Relaxed structures: amorphous Si0.7Sc0.3O1.59N0.18 on GaN

The learned potential PET-MAD made the insulator by melting and quenching. DFT then relaxed each cell, the stacks only partly.

A periodic stack with two interfaces, and hydrogen caps where the channel is cut (Ga120H18N129O77Sc13Si31), relaxed in r2SCAN:
388
Lattice="9.5674 5.5237 0 -9.5674 5.5237 0 0 0 47.089" pbc="T T T"
Ga -4.791 2.778 0.027
Ga -9.466 5.535 0.041
Ga -4.759 8.268 0.011
Ga 1.606 8.27 0.042
Ga 0.039 5.493 0.087
Ga 6.445 5.484 0.057
Ga -1.555 8.228 0.058
N 0.038 1.863 0.642
N -1.586 4.533 0.561
N 4.817 4.602 0.604
N -3.178 7.319 0.647
N 6.358 7.321 0.634
N -6.366 7.368 0.593
N 3.205 7.36 0.648
N -1.522 10.099 0.63
N -7.891 4.585 0.659
N -4.754 4.609 0.693
N 1.638 4.616 0.691
N 0.006 7.331 0.689
Ga 3.183 1.841 2.56
Ga 0.009 1.855 2.577
Ga -7.954 4.602 2.596
Ga -4.784 4.609 2.609
Ga -1.598 4.589 2.566
Ga 1.603 4.599 2.604
Ga 4.782 4.606 2.587
Ga -3.193 7.354 2.598
Ga 0.002 7.361 2.621
Ga 3.191 7.364 2.592
Ga 6.374 7.365 2.593
Ga -1.579 10.124 2.601
N 0 0 3.237
N -4.784 2.762 3.237
N -1.595 2.762 3.237
N 1.595 2.762 3.237
N 4.784 2.762 3.237
N -6.378 5.524 3.237
N -3.189 5.524 3.237
N 0 5.524 3.237
N 3.189 5.524 3.237
N 6.378 5.524 3.237
N -1.595 8.286 3.237
N 1.595 8.286 3.237
Ga 0 0 5.194
Ga -4.784 2.762 5.194
Ga -1.595 2.762 5.194
Ga 1.595 2.762 5.194
Ga 4.784 2.762 5.194
Ga -6.378 5.524 5.194
Ga -3.189 5.524 5.194
Ga 0 5.524 5.194
Ga 3.189 5.524 5.194
Ga 6.378 5.524 5.194
Ga -1.595 8.286 5.194
Ga 1.595 8.286 5.194
N -3.189 1.841 5.835
N 0 1.841 5.835
N 3.189 1.841 5.835
N -7.973 4.603 5.835
N -4.784 4.603 5.835
N -1.595 4.603 5.835
N 1.595 4.603 5.835
N 4.784 4.603 5.835
N 7.973 4.603 5.835
N -3.189 7.365 5.835
N 0 7.365 5.835
N 3.189 7.365 5.835
Ga -3.189 1.841 7.792
Ga 0 1.841 7.792
Ga 3.189 1.841 7.792
Ga -7.973 4.603 7.792
Ga -4.784 4.603 7.792
Ga -1.595 4.603 7.792
Ga 1.595 4.603 7.792
Ga 4.784 4.603 7.792
Ga 7.973 4.603 7.792
Ga -3.189 7.365 7.792
Ga 0 7.365 7.792
Ga 3.189 7.365 7.792
N 0 0 8.432
N -4.784 2.762 8.432
N -1.595 2.762 8.432
N 1.595 2.762 8.432
N 4.784 2.762 8.432
N -6.378 5.524 8.432
N -3.189 5.524 8.432
N 0 5.524 8.432
N 3.189 5.524 8.432
N 6.378 5.524 8.432
N -1.595 8.286 8.432
N 1.595 8.286 8.432
Ga 0 0 10.389
Ga -4.784 2.762 10.389
Ga -1.595 2.762 10.389
Ga 1.595 2.762 10.389
Ga 4.784 2.762 10.389
Ga -6.378 5.524 10.389
Ga -3.189 5.524 10.389
Ga 0 5.524 10.389
Ga 3.189 5.524 10.389
Ga 6.378 5.524 10.389
Ga -1.595 8.286 10.389
Ga 1.595 8.286 10.389
N -3.189 1.841 11.029
N 0 1.841 11.029
N 3.189 1.841 11.029
N -7.973 4.603 11.029
N -4.784 4.603 11.029
N -1.595 4.603 11.029
N 1.595 4.603 11.029
N 4.784 4.603 11.029
N 7.973 4.603 11.029
N -3.189 7.365 11.029
N 0 7.365 11.029
N 3.189 7.365 11.029
H -3.189 1.841 12.049
H 0 1.841 12.049
H 3.189 1.841 12.049
H -7.973 4.603 12.049
H -1.595 4.603 12.049
H 4.784 4.603 12.049
H -3.189 7.365 12.049
H 0 7.365 12.049
H 3.189 7.365 12.049
H -3.189 1.841 16.009
H 0 1.841 16.009
H 3.189 1.841 16.009
H -7.973 4.603 16.009
H -1.595 4.603 16.009
H 4.784 4.603 16.009
H -3.189 7.365 16.009
H 0 7.365 16.009
H 3.189 7.365 16.009
N -3.189 1.841 17.029
N 0 1.841 17.029
N 3.189 1.841 17.029
N -7.973 4.603 17.029
N -4.784 4.603 17.029
N -1.595 4.603 17.029
N 1.595 4.603 17.029
N 4.784 4.603 17.029
N 7.973 4.603 17.029
N -3.189 7.365 17.029
N 0 7.365 17.029
N 3.189 7.365 17.029
Ga 0 0 17.669
Ga -4.784 2.762 17.669
Ga -1.595 2.762 17.669
Ga 1.595 2.762 17.669
Ga 4.784 2.762 17.669
Ga -6.378 5.524 17.669
Ga -3.189 5.524 17.669
Ga 0 5.524 17.669
Ga 3.189 5.524 17.669
Ga 6.378 5.524 17.669
Ga -1.595 8.286 17.669
Ga 1.595 8.286 17.669
N 0 0 19.626
N -4.784 2.762 19.626
N -1.595 2.762 19.626
N 1.595 2.762 19.626
N 4.784 2.762 19.626
N -6.378 5.524 19.626
N -3.189 5.524 19.626
N 0 5.524 19.626
N 3.189 5.524 19.626
N 6.378 5.524 19.626
N -1.595 8.286 19.626
N 1.595 8.286 19.626
Ga -3.189 1.841 20.266
Ga 0 1.841 20.266
Ga 3.189 1.841 20.266
Ga -7.973 4.603 20.266
Ga -4.784 4.603 20.266
Ga -1.595 4.603 20.266
Ga 1.595 4.603 20.266
Ga 4.784 4.603 20.266
Ga 7.973 4.603 20.266
Ga -3.189 7.365 20.266
Ga 0 7.365 20.266
Ga 3.189 7.365 20.266
N -3.189 1.841 22.223
N 0 1.841 22.223
N 3.189 1.841 22.223
N -7.973 4.603 22.223
N -4.784 4.603 22.223
N -1.595 4.603 22.223
N 1.595 4.603 22.223
N 4.784 4.603 22.223
N 7.973 4.603 22.223
N -3.189 7.365 22.223
N 0 7.365 22.223
N 3.189 7.365 22.223
Ga 0 0 22.863
Ga -4.784 2.762 22.863
Ga -1.595 2.762 22.863
Ga 1.595 2.762 22.863
Ga 4.784 2.762 22.863
Ga -6.378 5.524 22.863
Ga -3.189 5.524 22.863
Ga 0 5.524 22.863
Ga 3.189 5.524 22.863
Ga 6.378 5.524 22.863
Ga -1.595 8.286 22.863
Ga 1.595 8.286 22.863
N 0 0 24.82
N -4.784 2.762 24.82
N -1.595 2.762 24.82
N 1.595 2.762 24.82
N 4.784 2.762 24.82
N -6.378 5.524 24.82
N -3.189 5.524 24.82
N 0 5.524 24.82
N 3.189 5.524 24.82
N 6.378 5.524 24.82
N -1.595 8.286 24.82
N 1.595 8.286 24.82
Ga 1.593 10.121 25.442
Ga -0.014 1.849 25.47
Ga 3.176 1.846 25.484
Ga -3.191 1.854 25.478
Ga -4.78 4.611 25.463
Ga -1.59 4.589 25.505
Ga 1.595 4.623 25.492
Ga 4.781 4.611 25.464
Ga 7.967 4.613 25.452
Ga -3.196 7.365 25.451
Ga -0.001 7.362 25.454
Ga 3.192 7.352 25.466
N -3.236 1.896 27.425
N -0.057 1.851 27.409
N 4.777 4.613 27.388
N -4.797 4.665 27.429
N 1.575 4.661 27.446
N 7.949 4.658 27.394
N 3.183 7.334 27.385
N -3.222 7.376 27.378
N -0.037 7.378 27.379
N 1.591 10.111 27.387
N 3.11 1.85 27.5
N -1.604 4.557 27.488
Ga 0 -0.001 28.011
Ga 4.774 2.782 28.035
Ga -6.424 5.509 27.983
Ga 6.34 5.559 28.034
Ga 1.573 8.246 28.011
Ga -1.625 8.349 27.955
Ga 1.488 2.821 28.072
Ga 3.205 5.53 28.124
Ga -3.192 5.554 28.059
Ga -0.024 5.563 28.113
Ga 4.718 8.311 28.06
Ga -1.639 2.699 28.152
O 0.149 0.132 29.785
O 4.664 2.86 29.835
O -5.175 3.162 29.792
O 0.91 3.213 29.776
O 6.247 5.845 29.815
O 1.72 8.157 29.791
O -1.722 8.305 29.777
O 3.405 5.302 29.948
O -2.888 5.746 29.894
O -0.427 5.864 29.922
O -1.892 2.496 30.194
Si -1.702 6.842 30.356
O -6.954 4.966 30.508
Si 2.978 8.804 30.587
Si 4.042 4.02 30.74
Si -8.434 5.527 31.033
Si 6.951 6.675 30.969
Sc -1.619 4.346 31.123
Si 1.326 3.011 31.311
O 2.827 3.411 31.653
O 1.175 1.472 31.756
O 4.994 4.591 31.91
O 7.832 5.702 31.902
O -1.774 6.627 31.947
O 3.119 8.125 32.011
O 0.331 4.12 32.142
O 5.888 7.339 32.09
O 0.59 10.042 32.173
O -2.786 4.181 32.587
Sc 3.902 6.402 32.55
Si -0.824 10.296 32.937
Si -3.392 2.912 33.337
N -1.619 8.897 33.434
O 2.253 5.674 33.547
Si -1.617 7.182 33.518
Si 0.79 4.991 33.552
Sc 5.837 4.043 33.681
O -0.353 6.101 33.911
O 8.973 5.842 34.149
O -4.771 3.169 34.158
O 4.864 5.714 34.173
O -2.24 2.349 34.302
O -2.919 6.858 34.43
O 1.119 3.704 34.5
O 4.525 3.179 34.88
Si -1.344 1.328 35.168
Sc 3.417 4.81 35.336
O 2.236 1.329 35.613
Si 1.295 2.633 35.749
Si -5.217 3.447 35.736
Sc -4.451 6.935 35.695
O -0.246 2.189 36.023
O -5.223 5.055 36.031
N 7.223 5.956 36.25
N 2.764 8.61 36.259
O -4.112 2.579 36.56
O 0.22 10.432 36.569
O 2.119 3.618 36.759
Sc -7.445 5.229 36.768
O 4.413 5.623 36.775
Si 5.713 6.547 36.952
Si 8.301 4.879 37.103
O -1.872 8.882 37.154
Si 1.925 7.735 37.344
O 1.618 6.204 37.462
O -3.941 7.367 37.587
Si -2.818 8.23 38.31
Sc 1.804 4.437 38.545
O 1.215 8.605 38.475
O 5.914 6.562 38.579
O 8.246 5.35 38.673
O -7.432 6.064 38.759
O 0.69 2.881 39.105
O 6.202 3.949 39.326
Si 6.786 5.507 39.391
O -1.855 7.483 39.446
Si 1.222 1.535 39.76
O 3.199 4.23 39.883
Sc 0.041 8.132 39.962
Sc -5.906 5.732 40.233
O -4.121 4.962 40.353
O 0.224 0.673 40.703
O -4.754 7.624 40.727
O 2.437 1.908 40.837
O 0.717 6.384 40.764
Si 3.559 3.16 41.03
O -6.735 4.076 40.996
N 7.038 6.081 40.962
O -0.973 9.407 41.164
Sc -2.905 8.004 41.277
Si 8.572 5.499 41.511
N 4.476 7.314 41.535
O -2.716 3.253 41.804
Si -3.53 4.699 41.812
Si 6.132 7.299 41.775
Si 3.649 8.709 42.056
Si 0.471 5.899 42.26
O -2.851 6.118 42.359
N 3.78 3.785 42.587
O -0.685 4.923 42.732
N -4.86 4.367 42.924
Sc 3.845 5.821 42.984
O 1.744 5.328 43.135
O 2.658 7.872 43.133
O -2.892 8.855 43.07
N 8.681 5.986 43.175
O 0.075 7.293 43.154
O 1.897 1.124 43.292
O 0.983 9.766 43.272
O 6.088 6.659 43.361
Si -8.855 5.748 43.828
Si 1.231 8.306 43.815
Sc 3.262 2.285 44.006
Sc -1.591 6.059 44.039
Si 7.43 6.375 44.248
Si -4.729 4.568 44.619
Si -3.027 8.946 44.626
Si 1.636 4.823 44.739
O -3.224 5.222 45.135
O 5.096 2.942 45.238
N 1.885 3.239 45.182
O 6.797 5.029 45.187
O -5.789 5.691 45.24
O 2.992 5.683 45.215
O -1.807 1.987 45.312
O -4.918 3.134 45.337
O 0.177 5.43 45.301
O -1.856 7.997 45.295
O -9.004 5.739 45.418
O 1.246 8.178 45.379
Ga -1.589 2.646 47.022
Ga 1.612 2.794 46.973
Ga -6.325 5.525 47.047
Ga -3.187 5.474 47.076
Ga 3.212 5.54 47.08

A periodic stack with two interfaces, and hydrogen caps where the channel is cut (Ga120H18N129O77Sc13Si31), relaxed in r2SCAN:
388
Lattice="9.5674 5.5237 0 -9.5674 5.5237 0 0 0 48.0141" pbc="T T T"
Ga 0.052 0.04 -0.003
Ga 3.207 5.517 0.04
Ga -1.579 8.29 0.025
Ga 1.603 8.295 0.014
Ga 1.612 2.787 0.06
Ga -4.754 8.208 0.145
N -4.804 4.606 0.544
N -7.967 4.612 0.64
N 4.817 4.582 0.644
N 8.013 4.633 0.604
N 0.01 7.353 0.618
N 3.195 7.362 0.625
N 6.386 7.356 0.628
N 0.007 1.848 0.658
N 3.186 1.84 0.701
N -1.559 4.579 0.66
N 1.609 4.617 0.667
N -3.131 7.313 0.684
Ga -4.79 4.604 2.535
Ga -3.189 1.844 2.568
Ga -0.005 1.843 2.594
Ga -7.971 4.608 2.583
Ga -1.588 4.6 2.588
Ga 1.594 4.606 2.599
Ga 4.79 4.605 2.597
Ga 7.98 4.612 2.577
Ga -6.383 7.359 2.616
Ga -3.175 7.351 2.609
Ga 0.002 7.359 2.575
Ga 3.194 7.369 2.575
N 0 0 3.237
N -4.784 2.762 3.237
N -1.595 2.762 3.237
N 1.595 2.762 3.237
N 4.784 2.762 3.237
N -6.378 5.524 3.237
N -3.189 5.524 3.237
N 0 5.524 3.237
N 3.189 5.524 3.237
N 6.378 5.524 3.237
N -1.595 8.286 3.237
N 1.595 8.286 3.237
Ga 0 0 5.194
Ga -4.784 2.762 5.194
Ga -1.595 2.762 5.194
Ga 1.595 2.762 5.194
Ga 4.784 2.762 5.194
Ga -6.378 5.524 5.194
Ga -3.189 5.524 5.194
Ga 0 5.524 5.194
Ga 3.189 5.524 5.194
Ga 6.378 5.524 5.194
Ga -1.595 8.286 5.194
Ga 1.595 8.286 5.194
N -3.189 1.841 5.835
N 0 1.841 5.835
N 3.189 1.841 5.835
N -7.973 4.603 5.835
N -4.784 4.603 5.835
N -1.595 4.603 5.835
N 1.595 4.603 5.835
N 4.784 4.603 5.835
N 7.973 4.603 5.835
N -3.189 7.365 5.835
N 0 7.365 5.835
N 3.189 7.365 5.835
Ga -3.189 1.841 7.792
Ga 0 1.841 7.792
Ga 3.189 1.841 7.792
Ga -7.973 4.603 7.792
Ga -4.784 4.603 7.792
Ga -1.595 4.603 7.792
Ga 1.595 4.603 7.792
Ga 4.784 4.603 7.792
Ga 7.973 4.603 7.792
Ga -3.189 7.365 7.792
Ga 0 7.365 7.792
Ga 3.189 7.365 7.792
N 0 0 8.432
N -4.784 2.762 8.432
N -1.595 2.762 8.432
N 1.595 2.762 8.432
N 4.784 2.762 8.432
N -6.378 5.524 8.432
N -3.189 5.524 8.432
N 0 5.524 8.432
N 3.189 5.524 8.432
N 6.378 5.524 8.432
N -1.595 8.286 8.432
N 1.595 8.286 8.432
Ga 0 0 10.389
Ga -4.784 2.762 10.389
Ga -1.595 2.762 10.389
Ga 1.595 2.762 10.389
Ga 4.784 2.762 10.389
Ga -6.378 5.524 10.389
Ga -3.189 5.524 10.389
Ga 0 5.524 10.389
Ga 3.189 5.524 10.389
Ga 6.378 5.524 10.389
Ga -1.595 8.286 10.389
Ga 1.595 8.286 10.389
N -3.189 1.841 11.029
N 0 1.841 11.029
N 3.189 1.841 11.029
N -7.973 4.603 11.029
N -4.784 4.603 11.029
N -1.595 4.603 11.029
N 1.595 4.603 11.029
N 4.784 4.603 11.029
N 7.973 4.603 11.029
N -3.189 7.365 11.029
N 0 7.365 11.029
N 3.189 7.365 11.029
H -3.189 1.841 12.049
H 0 1.841 12.049
H 3.189 1.841 12.049
H -7.973 4.603 12.049
H -1.595 4.603 12.049
H 4.784 4.603 12.049
H -3.189 7.365 12.049
H 0 7.365 12.049
H 3.189 7.365 12.049
H -3.189 1.841 16.009
H 0 1.841 16.009
H 3.189 1.841 16.009
H -7.973 4.603 16.009
H -1.595 4.603 16.009
H 4.784 4.603 16.009
H -3.189 7.365 16.009
H 0 7.365 16.009
H 3.189 7.365 16.009
N -3.189 1.841 17.029
N 0 1.841 17.029
N 3.189 1.841 17.029
N -7.973 4.603 17.029
N -4.784 4.603 17.029
N -1.595 4.603 17.029
N 1.595 4.603 17.029
N 4.784 4.603 17.029
N 7.973 4.603 17.029
N -3.189 7.365 17.029
N 0 7.365 17.029
N 3.189 7.365 17.029
Ga 0 0 17.669
Ga -4.784 2.762 17.669
Ga -1.595 2.762 17.669
Ga 1.595 2.762 17.669
Ga 4.784 2.762 17.669
Ga -6.378 5.524 17.669
Ga -3.189 5.524 17.669
Ga 0 5.524 17.669
Ga 3.189 5.524 17.669
Ga 6.378 5.524 17.669
Ga -1.595 8.286 17.669
Ga 1.595 8.286 17.669
N 0 0 19.626
N -4.784 2.762 19.626
N -1.595 2.762 19.626
N 1.595 2.762 19.626
N 4.784 2.762 19.626
N -6.378 5.524 19.626
N -3.189 5.524 19.626
N 0 5.524 19.626
N 3.189 5.524 19.626
N 6.378 5.524 19.626
N -1.595 8.286 19.626
N 1.595 8.286 19.626
Ga -3.189 1.841 20.266
Ga 0 1.841 20.266
Ga 3.189 1.841 20.266
Ga -7.973 4.603 20.266
Ga -4.784 4.603 20.266
Ga -1.595 4.603 20.266
Ga 1.595 4.603 20.266
Ga 4.784 4.603 20.266
Ga 7.973 4.603 20.266
Ga -3.189 7.365 20.266
Ga 0 7.365 20.266
Ga 3.189 7.365 20.266
N -3.189 1.841 22.223
N 0 1.841 22.223
N 3.189 1.841 22.223
N -7.973 4.603 22.223
N -4.784 4.603 22.223
N -1.595 4.603 22.223
N 1.595 4.603 22.223
N 4.784 4.603 22.223
N 7.973 4.603 22.223
N -3.189 7.365 22.223
N 0 7.365 22.223
N 3.189 7.365 22.223
Ga 0 0 22.863
Ga -4.784 2.762 22.863
Ga -1.595 2.762 22.863
Ga 1.595 2.762 22.863
Ga 4.784 2.762 22.863
Ga -6.378 5.524 22.863
Ga -3.189 5.524 22.863
Ga 0 5.524 22.863
Ga 3.189 5.524 22.863
Ga 6.378 5.524 22.863
Ga -1.595 8.286 22.863
Ga 1.595 8.286 22.863
N 0 0 24.82
N -4.784 2.762 24.82
N -1.595 2.762 24.82
N 1.595 2.762 24.82
N 4.784 2.762 24.82
N -6.378 5.524 24.82
N -3.189 5.524 24.82
N 0 5.524 24.82
N 3.189 5.524 24.82
N 6.378 5.524 24.82
N -1.595 8.286 24.82
N 1.595 8.286 24.82
Ga -4.779 4.59 25.402
Ga 1.597 4.602 25.399
Ga 7.957 4.612 25.424
Ga -6.361 7.351 25.439
Ga 3.175 7.362 25.437
Ga 6.377 7.365 25.436
Ga -0.019 1.82 25.481
Ga -7.961 4.611 25.493
Ga -1.597 4.619 25.534
Ga 4.777 4.624 25.505
Ga -3.183 7.383 25.534
Ga 0.007 7.377 25.488
N -3.185 1.881 27.33
N -4.752 4.536 27.292
N 1.569 4.499 27.316
N 7.891 4.654 27.306
N 3.118 7.341 27.342
N -6.337 7.321 27.407
N -0.019 1.774 27.529
N -7.911 4.661 27.466
N 4.719 4.682 27.473
N 0.031 7.409 27.465
N -1.588 4.696 27.603
N -3.178 7.445 27.637
Ga 1.615 2.685 27.811
Ga 4.76 8.223 27.93
Ga -1.645 2.779 28.112
Ga -6.229 5.494 28.069
Ga -3.335 5.546 28.134
Ga 3.052 5.545 28.082
Ga 0.135 5.575 28.087
Ga 6.35 5.606 28.063
Ga 1.651 8.334 28.12
Ga -1.489 8.437 28.112
Ga -0.057 10.909 28.1
Ga 4.718 2.856 28.163
O 1.6 5.88 29.419
O -0.452 9.524 29.418
O -4.87 5.664 29.542
O 3.856 3.222 29.733
O 4.439 7.873 29.654
O 6.547 5.777 29.829
O -1.843 2.677 29.869
O 2.041 8.869 29.938
Si -2.419 1.434 30.762
Si 3.4 8.3 30.803
Si 0.426 9.285 30.853
O -8.488 5.339 30.984
Si 1.354 6.32 31.039
N 0.142 7.482 31.038
Si -4.744 5.481 31.222
Si 4.168 3.072 31.32
O 2.794 6.955 31.507
O -1.202 0.831 31.598
O 0.893 2.39 31.614
O -3.256 4.853 31.595
O -3.499 2.064 31.791
N -5.499 3.978 31.801
O 0.83 5.014 31.807
O 5.539 3.737 31.896
N -4.944 7.011 31.89
Si 0.349 0.892 32.008
O 2.999 3.754 32.169
O -0.405 9.388 32.302
Si -3.874 3.514 32.373
Si 1.43 3.66 32.482
O -2.251 7.414 32.498
Si -0.675 7.779 32.57
Si -3.724 7.927 32.84
O 0.669 0.701 33.566
O -0.063 7.081 33.845
O -3.531 3.527 33.931
O 1.145 3.622 34.054
O -1.608 1.672 34.209
O -4.147 8.154 34.345
Si -0.326 0.873 34.868
Si -2.406 2.896 34.935
O -1.21 4.077 35.065
Si 0.354 3.622 35.493
Sc -0.849 6.26 35.466
O -0.566 10.526 35.554
O -2.701 6.512 35.681
Si -3.702 7.765 35.908
N 0.28 2.03 36.089
O -2.942 2.407 36.326
O 0.729 4.913 36.401
O -2.926 9.026 36.535
O -4.985 7.331 36.778
O -0.141 7.56 36.858
Sc -1.141 9.453 37.107
O -5.23 4.108 37.177
O 2.999 7.197 37.444
O -7.693 5.816 37.452
Si 0.604 1.236 37.616
Sc 1.226 6.493 37.703
Sc -5.78 5.896 37.786
Si 3.852 8.414 38.044
Sc -2.416 2.37 38.212
N 8.767 5.927 38.255
O -2.492 4.276 38.503
O 1.008 2.438 38.774
O 5.151 7.736 38.94
O -1.689 8.617 39.053
O 2.954 9.054 39.285
O 5.365 5.252 39.634
O -4.309 5.809 39.688
N 0.801 7.316 39.727
Si -2.793 5.084 39.818
O -6.484 6.906 39.786
Si -0.869 0.708 39.941
O -1.56 2.139 40.048
O -1.599 6.141 39.988
Si -0.843 7.582 39.992
Si 1.574 1.888 40.207
Si 4.911 6.676 40.213
Sc 6.377 3.705 40.281
Si 2.219 8.009 40.304
O 0.622 0.646 40.638
O 3.334 6.818 40.578
Si -5.271 6.532 40.833
O 7.792 5.256 40.998
O -2.989 4.327 41.246
N -4.493 7.865 41.428
O 1.725 2.819 41.539
O -1.245 8.158 41.474
N 5.89 7.149 41.604
O 2.067 8.863 41.689
O -6.025 5.625 41.961
O 5.652 4.657 42.153
Si 6.782 5.837 42.181
Si -3.493 3.199 42.269
Si -6.425 4.18 42.586
Si 4.871 3.325 42.76
O -5.008 3.468 42.783
Sc -0.342 7.314 42.953
Si 1.843 2.985 43.173
O -2.595 3.232 43.633
N 3.395 3.661 43.592
O 0.694 4.046 43.728
O 7.389 5.935 43.671
O 1.558 1.538 43.956
O -7.117 4.158 44.047
O -1.607 6.26 43.953
O 1.535 7.06 43.957
O -3.623 8.638 44.015
O -0.057 8.987 44.114
Si 1.458 8.56 44.664
Sc -1.344 4.451 44.926
Sc 1.714 5.282 44.967
Sc -1.362 10.188 45.108
Sc -3.146 1.896 45.166
Sc -2.912 7.172 45.263
Sc 4.715 4.127 45.4
Si 1.533 1.204 45.563
O 0.136 0.283 46.036
O 0.129 5.328 46.148
O 6.396 5.414 46.09
O 4.907 7.998 46.124
O -1.675 2.779 46.151
O 3.261 5.243 46.218
O -2.817 5.423 46.175
O -6.81 5.887 46.18
O 1.569 8.39 46.226
O -1.71 8.479 46.202
O 1.484 2.681 46.252
O -4.582 8.018 46.348
Ga -6.403 5.563 47.936
Ga 4.778 8.265 47.898
Ga -1.579 2.758 48
Ga -3.147 5.465 47.988
Ga 0.014 5.504 47.988
Ga 6.388 5.524 48
